Relaxed structures from a DFT study of Mo(CO)6 adsorbed on β-Si3N4(0001) with 6.0 NH2 and 6.0 NH per nm²

They can include metastable forms and reference structures, such as a clean host or a free molecule. Learned potentials proposed many of the starting structures, and made any amorphous part.

A slab (C6H45MoN69O6Si45), relaxed in r2SCAN+rVV10 with the first 60 atoms held:
172
Lattice="13.1581 0 0 -6.5791 11.3953 0 0 0 30" pbc="T T F"
H 10.907 0.976 5
H 6.859 1.361 5
H 1.971 1.461 5
H 4.328 4.775 5
H 0.28 5.159 5
H 8.55 5.26 5
H -2.251 8.573 5
H 6.859 8.957 5
H 1.971 9.058 5
H 4.546 1.866 5.36
H -0.657 2.727 5.36
H 9.268 3.005 5.359
H -2.033 5.664 5.36
H 5.922 6.525 5.36
H 2.689 6.803 5.359
H 4.546 9.463 5.36
H -0.657 10.323 5.36
H -3.89 10.602 5.359
N 8.772 0 6.197
Si 10.487 0.212 6.197
Si 7.731 1.379 6.197
Si 1.52 2.207 6.197
N -0.203 2.392 6.197
N 4.609 2.426 6.197
N 8.752 2.779 6.197
N 2.193 3.798 6.197
Si 3.908 4.011 6.197
Si 1.152 5.177 6.197
Si 8.099 6.006 6.197
N -1.97 6.225 6.197
N 6.376 6.191 6.197
N 2.173 6.577 6.197
N -4.386 7.597 6.197
Si -2.672 7.809 6.197
Si 7.731 8.975 6.197
Si 1.52 9.804 6.197
N -0.203 9.989 6.197
N 4.609 10.023 6.197
N -4.406 10.375 6.197
N 4.386 0 7.649
N 10.985 1.02 7.649
N 1.97 1.372 7.649
N 6.782 1.406 7.649
Si 5.059 1.591 7.649
Si -1.152 2.42 7.649
Si 9.251 3.586 7.649
N -2.193 3.799 7.649
N 4.406 4.818 7.649
N 0.203 5.205 7.649
N 8.549 5.171 7.649
Si -1.52 5.389 7.649
Si 5.427 6.218 7.649
Si 2.672 7.384 7.649
N 4.386 7.597 7.649
N -2.173 8.617 7.649
N 1.97 8.969 7.649
N 6.782 9.003 7.649
Si 5.059 9.188 7.649
Si -1.152 10.017 7.649
Si -3.908 11.183 7.649
N 8.773 0 9.131
Si 10.493 0.201 9.102
Si 7.738 1.39 9.101
Si 1.506 2.208 9.101
N -0.22 2.393 9.096
N 4.617 2.414 9.094
N 8.761 2.792 9.096
N 2.192 3.799 9.131
Si 3.913 3.999 9.102
Si 1.158 5.189 9.102
Si 8.085 6.006 9.102
N -1.963 6.21 9.096
N 6.36 6.189 9.095
N 2.18 6.59 9.095
N -4.386 7.596 9.131
Si -2.665 7.797 9.101
Si 7.738 8.987 9.102
Si 1.506 9.805 9.102
N -0.218 9.989 9.094
N 4.617 10.011 9.095
N -4.399 10.389 9.094
N 4.386 0 10.646
N 10.99 1.005 10.558
N 1.952 1.376 10.553
N 6.794 1.42 10.553
Si 5.074 1.587 10.555
Si -1.161 2.409 10.56
Si 9.246 3.6 10.56
N 4.41 4.802 10.556
N 0.214 5.217 10.558
N 8.533 5.174 10.558
Si -1.506 5.387 10.56
Si 5.416 6.207 10.556
Si 2.667 7.4 10.557
N 4.386 7.597 10.649
N -2.168 8.6 10.553
N 1.954 8.973 10.556
N 6.794 9.015 10.556
Si 5.074 9.184 10.556
Si -1.163 10.006 10.555
Si -3.912 11.198 10.555
N -2.193 3.799 10.656
N -0.154 2.415 11.943
N 4.56 2.453 11.935
N 8.748 2.725 11.943
N 6.422 6.218 11.939
N -2.014 6.256 11.943
N 2.174 6.523 11.939
N -0.156 10.018 11.935
N 4.562 10.049 11.939
N -4.404 10.32 11.935
Si 10.475 0.227 12.018
Si 7.718 1.36 12.018
Si 1.542 2.206 12.018
Si 3.897 4.025 12.018
Si 1.145 5.16 12.018
Si 8.117 6.009 12.018
Si -2.682 7.83 12.018
Si 7.723 8.959 12.018
Si 1.537 9.806 12.018
N 8.772 0.001 12.183
N 2.192 3.798 12.183
N -4.386 7.597 12.182
H 4.136 1.82 12.615
H 9.497 2.687 12.632
H -0.497 3.083 12.632
H -2.421 5.625 12.632
H 2.932 6.476 12.62
H 6.084 6.898 12.62
H 4.142 9.416 12.62
H -3.644 10.269 12.614
H -0.493 10.701 12.615
N 10.923 1.121 13.436
N 6.704 1.274 13.414
N 2.123 1.371 13.414
N 4.336 4.927 13.427
N 0.146 5.101 13.436
N 8.668 5.173 13.436
N -2.249 8.751 13.413
N 6.723 8.889 13.427
N 2.099 8.975 13.427
H 1.811 0.418 13.538
H 6.036 2.022 13.538
H -1.268 8.955 13.539
H 11.912 1.292 13.556
H 8.321 4.231 13.556
H 5.317 5.133 13.556
H -0.496 5.872 13.557
H 1.787 8.023 13.556
H 6.054 9.635 13.556
H 10.516 0.741 14.281
H 7.207 1.094 14.27
H 2.029 1.896 14.27
H 3.915 4.589 14.282
H 0.679 4.937 14.281
H 8.542 5.716 14.281
H -2.659 8.407 14.27
H 7.226 8.693 14.282
H 2.016 9.509 14.281
O -0.014 2.266 15.674
O 8.552 2.681 15.671
O -1.948 6.452 15.678
C -0.807 2.823 16.277
C 9.431 3.089 16.274
C -2.036 5.486 16.279
Mo -2.192 3.797 17.439
C 10.807 2.128 18.623
C -0.672 4.492 18.631
C 9.599 4.764 18.626
O 10.719 1.199 19.279
O 0.174 4.878 19.293
O 8.837 5.301 19.285

A slab (C6H45MoN69O6Si45), relaxed in r2SCAN+rVV10 with the first 60 atoms held:
172
Lattice="13.1581 0 0 -6.5791 11.3953 0 0 0 30" pbc="T T F"
H 10.907 0.976 5
H 6.859 1.361 5
H 1.971 1.461 5
H 4.328 4.775 5
H 0.28 5.159 5
H 8.55 5.26 5
H -2.251 8.573 5
H 6.859 8.957 5
H 1.971 9.058 5
H 4.546 1.866 5.36
H -0.657 2.727 5.36
H 9.268 3.005 5.359
H -2.033 5.664 5.36
H 5.922 6.525 5.36
H 2.689 6.803 5.359
H 4.546 9.463 5.36
H -0.657 10.323 5.36
H -3.89 10.602 5.359
N 8.772 0 6.197
Si 10.487 0.212 6.197
Si 7.731 1.379 6.197
Si 1.52 2.207 6.197
N -0.203 2.392 6.197
N 4.609 2.426 6.197
N 8.752 2.779 6.197
N 2.193 3.798 6.197
Si 3.908 4.011 6.197
Si 1.152 5.177 6.197
Si 8.099 6.006 6.197
N -1.97 6.225 6.197
N 6.376 6.191 6.197
N 2.173 6.577 6.197
N -4.386 7.597 6.197
Si -2.672 7.809 6.197
Si 7.731 8.975 6.197
Si 1.52 9.804 6.197
N -0.203 9.989 6.197
N 4.609 10.023 6.197
N -4.406 10.375 6.197
N 4.386 0 7.649
N 10.985 1.02 7.649
N 1.97 1.372 7.649
N 6.782 1.406 7.649
Si 5.059 1.591 7.649
Si -1.152 2.42 7.649
Si 9.251 3.586 7.649
N -2.193 3.799 7.649
N 4.406 4.818 7.649
N 0.203 5.205 7.649
N 8.549 5.171 7.649
Si -1.52 5.389 7.649
Si 5.427 6.218 7.649
Si 2.672 7.384 7.649
N 4.386 7.597 7.649
N -2.173 8.617 7.649
N 1.97 8.969 7.649
N 6.782 9.003 7.649
Si 5.059 9.188 7.649
Si -1.152 10.017 7.649
Si -3.908 11.183 7.649
N 8.771 0.001 9.131
Si 10.493 0.201 9.102
Si 7.737 1.39 9.102
Si 1.506 2.207 9.102
N -0.219 2.391 9.095
N 4.616 2.412 9.096
N 8.759 2.792 9.095
N 2.193 3.798 9.131
Si 3.914 3.998 9.102
Si 1.159 5.188 9.102
Si 8.085 6.006 9.102
N -1.962 6.212 9.095
N 6.361 6.19 9.094
N 2.18 6.59 9.094
N -4.386 7.597 9.131
Si -2.665 7.798 9.102
Si 7.738 8.987 9.101
Si 1.506 9.805 9.101
N -0.22 9.99 9.096
N 4.617 10.011 9.094
N -4.397 10.389 9.096
N 10.989 1.004 10.556
N 1.954 1.375 10.558
N 6.793 1.419 10.558
Si 5.073 1.588 10.56
Si -1.163 2.409 10.557
Si 9.246 3.601 10.556
N -2.193 3.799 10.649
N 4.412 4.801 10.553
N 0.215 5.217 10.556
N 8.533 5.175 10.556
Si -1.505 5.386 10.556
Si 5.416 6.207 10.555
Si 2.667 7.399 10.555
N 4.386 7.597 10.646
N -2.168 8.601 10.558
N 1.952 8.972 10.553
N 6.794 9.017 10.553
Si 5.074 9.184 10.555
Si -1.161 10.006 10.56
Si -3.912 11.196 10.56
N 4.386 0 10.656
N -0.157 2.42 11.939
N 4.564 2.457 11.943
N 8.753 2.725 11.939
N 6.423 6.22 11.935
N -2.018 6.251 11.939
N 2.175 6.521 11.935
N -0.155 10.012 11.943
N 4.559 10.05 11.935
N -4.41 10.321 11.943
Si 10.476 0.227 12.018
Si 7.724 1.361 12.018
Si 1.538 2.21 12.018
Si 3.897 4.032 12.019
Si 1.144 5.161 12.018
Si 8.116 6.008 12.018
Si -2.683 7.824 12.018
Si 7.718 8.957 12.019
Si 1.543 9.803 12.018
N 8.771 0 12.183
N 2.193 3.798 12.183
N -4.386 7.597 12.183
H 4.157 1.827 12.632
H 9.511 2.678 12.62
H -0.495 3.1 12.62
H -2.438 5.618 12.62
H 2.935 6.47 12.614
H 6.087 6.904 12.614
H 4.135 9.417 12.614
H -3.66 10.282 12.632
H -0.496 10.681 12.632
N 10.915 1.129 13.427
N 6.725 1.303 13.435
N 2.087 1.374 13.436
N 4.33 4.954 13.413
N 0.144 5.091 13.427
N 8.677 5.176 13.427
N -2.234 8.718 13.436
N 6.702 8.87 13.413
N 2.125 8.967 13.413
H 5.312 5.16 13.536
H 1.813 8.014 13.537
H 6.034 9.617 13.537
H 1.741 0.431 13.554
H 11.896 1.335 13.555
H 6.082 2.074 13.556
H 8.365 4.224 13.555
H -0.525 5.837 13.555
H -1.245 8.89 13.555
H 10.495 0.79 14.282
H 7.258 1.14 14.28
H 1.958 1.916 14.281
H 3.923 4.61 14.27
H 0.647 4.897 14.282
H 8.594 5.71 14.281
H -2.64 8.336 14.281
H 7.204 8.687 14.27
H 2.032 9.492 14.27
O 4.598 2.644 15.657
O -0.007 9.885 15.661
O -4.59 10.253 15.661
C 4.522 1.681 16.266
C -0.802 10.433 16.269
C -3.718 10.668 16.269
Mo -2.192 11.394 17.434
C 5.9 0.718 18.622
C 3.008 0.951 18.621
C -2.327 9.726 18.624
O 6.741 1.118 19.281
O 2.242 1.481 19.281
O -2.403 8.798 19.285

A slab (C6H45MoN69O6Si45), relaxed in r2SCAN+rVV10 with the first 60 atoms held:
172
Lattice="13.1581 0 0 -6.5791 11.3953 0 0 0 30" pbc="T T F"
H 10.907 0.976 5
H 6.859 1.361 5
H 1.971 1.461 5
H 4.328 4.775 5
H 0.28 5.159 5
H 8.55 5.26 5
H -2.251 8.573 5
H 6.859 8.957 5
H 1.971 9.058 5
H 4.546 1.866 5.36
H -0.657 2.727 5.36
H 9.268 3.005 5.359
H -2.033 5.664 5.36
H 5.922 6.525 5.36
H 2.689 6.803 5.359
H 4.546 9.463 5.36
H -0.657 10.323 5.36
H -3.89 10.602 5.359
N 8.772 0 6.197
Si 10.487 0.212 6.197
Si 7.731 1.379 6.197
Si 1.52 2.207 6.197
N -0.203 2.392 6.197
N 4.609 2.426 6.197
N 8.752 2.779 6.197
N 2.193 3.798 6.197
Si 3.908 4.011 6.197
Si 1.152 5.177 6.197
Si 8.099 6.006 6.197
N -1.97 6.225 6.197
N 6.376 6.191 6.197
N 2.173 6.577 6.197
N -4.386 7.597 6.197
Si -2.672 7.809 6.197
Si 7.731 8.975 6.197
Si 1.52 9.804 6.197
N -0.203 9.989 6.197
N 4.609 10.023 6.197
N -4.406 10.375 6.197
N 4.386 0 7.649
N 10.985 1.02 7.649
N 1.97 1.372 7.649
N 6.782 1.406 7.649
Si 5.059 1.591 7.649
Si -1.152 2.42 7.649
Si 9.251 3.586 7.649
N -2.193 3.799 7.649
N 4.406 4.818 7.649
N 0.203 5.205 7.649
N 8.549 5.171 7.649
Si -1.52 5.389 7.649
Si 5.427 6.218 7.649
Si 2.672 7.384 7.649
N 4.386 7.597 7.649
N -2.173 8.617 7.649
N 1.97 8.969 7.649
N 6.782 9.003 7.649
Si 5.059 9.188 7.649
Si -1.152 10.017 7.649
Si -3.908 11.183 7.649
N 8.772 0 9.132
Si 10.493 0.2 9.102
Si 7.737 1.39 9.102
Si 1.506 2.208 9.102
N -0.219 2.39 9.095
N 4.617 2.412 9.096
N 8.759 2.792 9.094
N 2.193 3.798 9.131
Si 3.914 3.998 9.102
Si 1.159 5.189 9.102
Si 8.084 6.007 9.102
N -1.962 6.212 9.093
N 6.359 6.19 9.095
N 2.181 6.591 9.095
N -4.386 7.597 9.13
Si -2.665 7.797 9.101
Si 7.738 8.987 9.102
Si 1.505 9.805 9.102
N -0.219 9.989 9.096
N 4.617 10.01 9.095
N -4.399 10.39 9.095
N 10.991 1.002 10.557
N 1.952 1.376 10.558
N 6.794 1.42 10.557
Si 5.074 1.587 10.558
Si -1.164 2.409 10.555
Si 9.247 3.603 10.554
N -2.193 3.798 10.644
N 4.41 4.799 10.557
N 0.215 5.219 10.555
N 8.531 5.175 10.555
Si -1.504 5.385 10.554
Si 5.415 6.205 10.558
Si 2.666 7.401 10.556
N 4.386 7.596 10.65
N -2.168 8.598 10.556
N 1.951 8.974 10.557
N 6.795 9.018 10.557
Si 5.075 9.183 10.557
Si -1.164 10.004 10.558
Si -3.912 11.198 10.557
N 4.385 0 10.652
N -0.16 2.426 11.938
N 4.561 2.453 11.942
N 8.757 2.725 11.935
N -2.019 6.247 11.934
N 6.422 6.214 11.939
N 2.171 6.526 11.938
N -0.158 10.02 11.94
N 4.561 10.048 11.939
N -4.403 10.322 11.942
Si 10.478 0.227 12.02
Si 7.728 1.364 12.016
Si 1.534 2.213 12.016
Si 3.894 4.027 12.02
Si 1.14 5.165 12.021
Si 8.117 6.006 12.019
Si -2.682 7.818 12.018
Si 7.724 8.959 12.02
Si 1.536 9.806 12.021
N 8.773 0 12.185
N 2.19 3.802 12.183
N -4.387 7.596 12.181
H 4.146 1.823 12.628
H 9.51 2.686 12.621
H -0.497 3.112 12.614
H -2.433 5.615 12.619
H 2.927 6.485 12.62
H 6.08 6.888 12.623
H 4.145 9.415 12.621
H -3.638 10.264 12.615
H -0.501 10.691 12.626
N 10.918 1.129 13.428
N 6.729 1.311 13.431
N 2.079 1.378 13.435
N 4.332 4.931 13.425
N 0.14 5.093 13.426
N 8.681 5.175 13.425
N -2.245 8.717 13.42
N 6.723 8.889 13.428
N 2.096 8.974 13.43
H 1.777 0.416 13.519
H 6.076 2.077 13.537
H 11.897 1.344 13.553
H 8.354 4.229 13.562
H 5.306 5.133 13.59
H -0.531 5.835 13.562
H 1.776 8.025 13.565
H -1.275 8.948 13.569
H 6.056 9.635 13.563
H 10.497 0.8 14.285
H 7.254 1.156 14.281
H 1.875 1.895 14.28
H 3.84 4.682 14.27
H 0.627 4.865 14.281
H 8.603 5.71 14.279
H -2.706 8.448 14.276
H 7.217 8.673 14.282
H 2.029 9.511 14.283
O -2.171 11.22 15.287
O 6.671 3.893 15.782
C 4.424 0.718 15.991
O 2.087 3.809 15.951
C 5.871 3.294 16.333
C 2.947 3.242 16.449
Mo 4.458 2.239 17.392
C 5.957 1.23 18.374
C 3.055 1.203 18.474
C 4.492 3.684 18.844
O 6.783 0.665 18.922
O 2.27 0.63 19.073
O 4.508 4.484 19.659

A slab (C6H45MoN69O6Si45), relaxed in r2SCAN+rVV10 with the first 60 atoms held:
172
Lattice="13.1581 0 0 -6.5791 11.3953 0 0 0 30" pbc="T T F"
H 10.907 0.976 5
H 6.859 1.361 5
H 1.971 1.461 5
H 4.328 4.775 5
H 0.28 5.159 5
H 8.55 5.26 5
H -2.251 8.573 5
H 6.859 8.957 5
H 1.971 9.058 5
H 4.546 1.866 5.36
H -0.657 2.727 5.36
H 9.268 3.005 5.359
H -2.033 5.664 5.36
H 5.922 6.525 5.36
H 2.689 6.803 5.359
H 4.546 9.463 5.36
H -0.657 10.323 5.36
H -3.89 10.602 5.359
N 8.772 0 6.197
Si 10.487 0.212 6.197
Si 7.731 1.379 6.197
Si 1.52 2.207 6.197
N -0.203 2.392 6.197
N 4.609 2.426 6.197
N 8.752 2.779 6.197
N 2.193 3.798 6.197
Si 3.908 4.011 6.197
Si 1.152 5.177 6.197
Si 8.099 6.006 6.197
N -1.97 6.225 6.197
N 6.376 6.191 6.197
N 2.173 6.577 6.197
N -4.386 7.597 6.197
Si -2.672 7.809 6.197
Si 7.731 8.975 6.197
Si 1.52 9.804 6.197
N -0.203 9.989 6.197
N 4.609 10.023 6.197
N -4.406 10.375 6.197
N 4.386 0 7.649
N 10.985 1.02 7.649
N 1.97 1.372 7.649
N 6.782 1.406 7.649
Si 5.059 1.591 7.649
Si -1.152 2.42 7.649
Si 9.251 3.586 7.649
N -2.193 3.799 7.649
N 4.406 4.818 7.649
N 0.203 5.205 7.649
N 8.549 5.171 7.649
Si -1.52 5.389 7.649
Si 5.427 6.218 7.649
Si 2.672 7.384 7.649
N 4.386 7.597 7.649
N -2.173 8.617 7.649
N 1.97 8.969 7.649
N 6.782 9.003 7.649
Si 5.059 9.188 7.649
Si -1.152 10.017 7.649
Si -3.908 11.183 7.649
N 8.771 0 9.132
Si 10.493 0.2 9.102
Si 7.738 1.391 9.102
Si 1.506 2.208 9.102
N -0.219 2.392 9.095
N 4.617 2.413 9.096
N 8.76 2.792 9.095
N 2.193 3.799 9.132
Si 3.914 3.999 9.102
Si 1.159 5.189 9.102
Si 8.085 6.006 9.102
N -1.962 6.211 9.095
N 6.36 6.19 9.096
N 2.18 6.591 9.095
N -4.386 7.597 9.132
Si -2.665 7.797 9.102
Si 7.738 8.987 9.102
Si 1.506 9.805 9.102
N -0.219 9.988 9.095
N 4.617 10.01 9.095
N -4.398 10.389 9.095
N 10.989 1.003 10.556
N 1.953 1.377 10.556
N 6.795 1.421 10.556
Si 5.075 1.587 10.557
Si -1.164 2.408 10.556
Si 9.246 3.602 10.557
N 4.412 4.8 10.556
N 0.216 5.217 10.557
N 8.53 5.174 10.556
Si -1.504 5.386 10.557
Si 5.416 6.207 10.558
Si 2.667 7.4 10.557
N -2.169 8.6 10.557
N 1.953 8.974 10.557
N 6.795 9.015 10.556
Si 5.075 9.184 10.557
Si -1.163 10.005 10.557
Si -3.912 11.199 10.556
N 4.386 0 10.651
N -2.194 3.799 10.65
N 4.386 7.597 10.651
N -0.156 2.419 11.936
N 4.562 2.452 11.942
N 8.753 2.725 11.942
N 6.421 6.218 11.942
N -2.017 6.253 11.938
N 2.172 6.523 11.938
N -0.156 10.016 11.938
N 4.562 10.051 11.936
N -4.407 10.321 11.936
Si 10.478 0.228 12.021
Si 7.724 1.362 12.018
Si 1.536 2.207 12.021
Si 3.895 4.025 12.017
Si 1.144 5.159 12.02
Si 8.117 6.009 12.017
Si -2.683 7.825 12.02
Si 7.721 8.961 12.021
Si 1.539 9.806 12.02
N 8.773 0.001 12.187
N 2.193 3.797 12.187
N 8.77 7.597 12.186
H 4.135 1.818 12.618
H 9.516 2.672 12.618
H -0.5 3.088 12.623
H -2.432 5.619 12.62
H 2.928 6.481 12.62
H 6.086 6.905 12.618
H 4.154 9.419 12.623
H -3.655 10.284 12.623
H -0.498 10.692 12.62
N 10.919 1.134 13.42
N 6.717 1.29 13.42
N 2.1 1.372 13.42
N 4.337 4.933 13.42
N 0.142 5.091 13.427
N 8.682 5.172 13.42
N -2.242 8.726 13.428
N 6.717 8.89 13.42
N 2.099 8.974 13.428
H 6.031 2.021 13.544
H 8.392 4.213 13.544
H 5.313 5.162 13.544
H 1.787 0.425 13.574
H 11.896 1.336 13.574
H -0.521 5.84 13.565
H 1.781 8.025 13.565
H -1.262 8.926 13.565
H 6.053 9.635 13.574
H 10.444 0.884 14.275
H 7.194 1.058 14.279
H 2.121 1.908 14.275
H 3.896 4.636 14.278
H 0.633 4.866 14.281
H 8.645 5.702 14.278
H -2.682 8.414 14.282
H 7.17 8.604 14.275
H 2.048 9.511 14.282
O 4.394 2.25 15.676
O 9.007 2.682 15.683
O 6.331 6.464 15.677
C 5.189 2.808 16.274
C 8.126 3.095 16.28
C 6.412 5.496 16.276
Mo 6.573 3.8 17.428
C 6.736 2.136 18.619
C 5.046 4.491 18.612
C 7.929 4.777 18.62
O 6.825 1.212 19.282
O 4.199 4.878 19.272
O 8.682 5.318 19.285

A slab (C6H45MoN69O6Si45), relaxed in r2SCAN+rVV10 with the first 60 atoms held:
172
Lattice="13.1581 0 0 -6.5791 11.3953 0 0 0 30" pbc="T T F"
H 10.907 0.976 5
H 6.859 1.361 5
H 1.971 1.461 5
H 4.328 4.775 5
H 0.28 5.159 5
H 8.55 5.26 5
H -2.251 8.573 5
H 6.859 8.957 5
H 1.971 9.058 5
H 4.546 1.866 5.36
H -0.657 2.727 5.36
H 9.268 3.005 5.359
H -2.033 5.664 5.36
H 5.922 6.525 5.36
H 2.689 6.803 5.359
H 4.546 9.463 5.36
H -0.657 10.323 5.36
H -3.89 10.602 5.359
N 8.772 0 6.197
Si 10.487 0.212 6.197
Si 7.731 1.379 6.197
Si 1.52 2.207 6.197
N -0.203 2.392 6.197
N 4.609 2.426 6.197
N 8.752 2.779 6.197
N 2.193 3.798 6.197
Si 3.908 4.011 6.197
Si 1.152 5.177 6.197
Si 8.099 6.006 6.197
N -1.97 6.225 6.197
N 6.376 6.191 6.197
N 2.173 6.577 6.197
N -4.386 7.597 6.197
Si -2.672 7.809 6.197
Si 7.731 8.975 6.197
Si 1.52 9.804 6.197
N -0.203 9.989 6.197
N 4.609 10.023 6.197
N -4.406 10.375 6.197
N 4.386 0 7.649
N 10.985 1.02 7.649
N 1.97 1.372 7.649
N 6.782 1.406 7.649
Si 5.059 1.591 7.649
Si -1.152 2.42 7.649
Si 9.251 3.586 7.649
N -2.193 3.799 7.649
N 4.406 4.818 7.649
N 0.203 5.205 7.649
N 8.549 5.171 7.649
Si -1.52 5.389 7.649
Si 5.427 6.218 7.649
Si 2.672 7.384 7.649
N 4.386 7.597 7.649
N -2.173 8.617 7.649
N 1.97 8.969 7.649
N 6.782 9.003 7.649
Si 5.059 9.188 7.649
Si -1.152 10.017 7.649
Si -3.908 11.183 7.649
N 8.771 0.002 9.124
Si 10.491 0.2 9.103
Si 7.734 1.388 9.101
Si 1.504 2.209 9.103
N -0.221 2.393 9.098
N 4.616 2.415 9.097
N 8.754 2.793 9.097
N 2.194 3.799 9.128
Si 3.913 4 9.102
Si 1.158 5.188 9.1
Si 8.089 6.01 9.092
N -1.97 6.21 9.094
N 6.363 6.185 9.102
N 2.186 6.587 9.092
N -4.388 7.599 9.124
Si -2.666 7.8 9.1
Si 7.738 8.99 9.102
Si 1.508 9.806 9.1
N -0.218 9.99 9.093
N 4.618 10.008 9.097
N -4.399 10.392 9.098
N 0.206 5.209 10.544
N 8.548 5.178 10.548
N -2.176 8.609 10.548
N 1.973 8.975 10.544
N 10.983 1.003 10.555
N 1.951 1.38 10.558
N 6.787 1.413 10.551
Si 5.071 1.596 10.564
Si -1.169 2.404 10.56
Si 9.239 3.586 10.565
N 4.409 4.805 10.56
Si -1.511 5.381 10.553
Si 5.423 6.199 10.568
Si 2.673 7.399 10.552
N 6.795 9.01 10.556
Si 5.076 9.186 10.562
Si -1.16 10.008 10.556
Si -3.913 11.203 10.561
N 4.386 0.007 10.661
N 10.956 3.794 10.66
N 4.398 7.59 10.667
N -0.172 2.401 11.946
N 8.702 2.733 11.946
N -2.018 6.267 11.923
N 2.146 6.535 11.921
N -0.147 9.988 11.927
N 4.581 10.056 11.944
N -4.415 10.336 11.946
Si 10.48 0.23 12.026
Si 7.713 1.335 12.015
Si 1.521 2.204 12.022
N 4.568 2.481 11.954
Si 3.86 4.046 12.02
Si 1.125 5.171 12.013
Si 8.144 6.042 11.97
N 6.44 6.172 11.974
Si -2.672 7.842 12.019
Si 7.718 8.974 12.021
Si 1.548 9.793 12.013
N 2.164 3.798 12.164
N -4.382 7.612 12.151
N 2.2 11.386 12.159
H 4.107 1.849 12.612
H -0.536 3.041 12.649
H 2.878 6.507 12.628
H 6.131 6.898 12.627
H 4.167 9.427 12.631
H -3.659 10.285 12.629
H -0.47 10.672 12.614
H 9.412 2.745 12.678
H -2.237 5.655 12.701
H 6.616 4.105 13.244
N 10.883 1.127 13.44
N 6.688 1.16 13.391
N 2.108 1.394 13.43
N 4.208 4.975 13.43
N 0.146 5.135 13.423
O 8.757 5.261 13.358
N -2.25 8.738 13.421
N 6.73 8.848 13.43
N 2.117 8.98 13.427
H 5.919 1.796 13.522
H 1.804 0.443 13.581
H 11.851 1.321 13.646
H 1.776 8.048 13.607
H -1.278 8.968 13.564
H 6.06 9.583 13.605
H 5.098 5.377 13.661
H -0.411 5.94 13.665
N 7.041 4.108 14.165
H 0.542 4.703 14.244
H 3.652 4.778 14.248
H 7.146 0.921 14.258
H 10.378 0.855 14.273
H 2.035 1.935 14.282
H -2.698 8.453 14.28
H 7.235 8.603 14.271
H 2.1 9.544 14.266
C 8.247 4.6 14.382
H 6.602 3.56 14.883
O -1.035 3.308 15.513
C -2.079 3.746 15.712
O 8.511 1.256 16.152
C -3.5 6.335 16.248
O -3.317 7.465 16.152
C 8.761 2.375 16.268
Mo 9.238 4.342 16.369
C 7.451 4.764 17.259
O 6.453 4.97 17.785
C 10.024 4.175 18.226
O 10.459 4.085 19.284
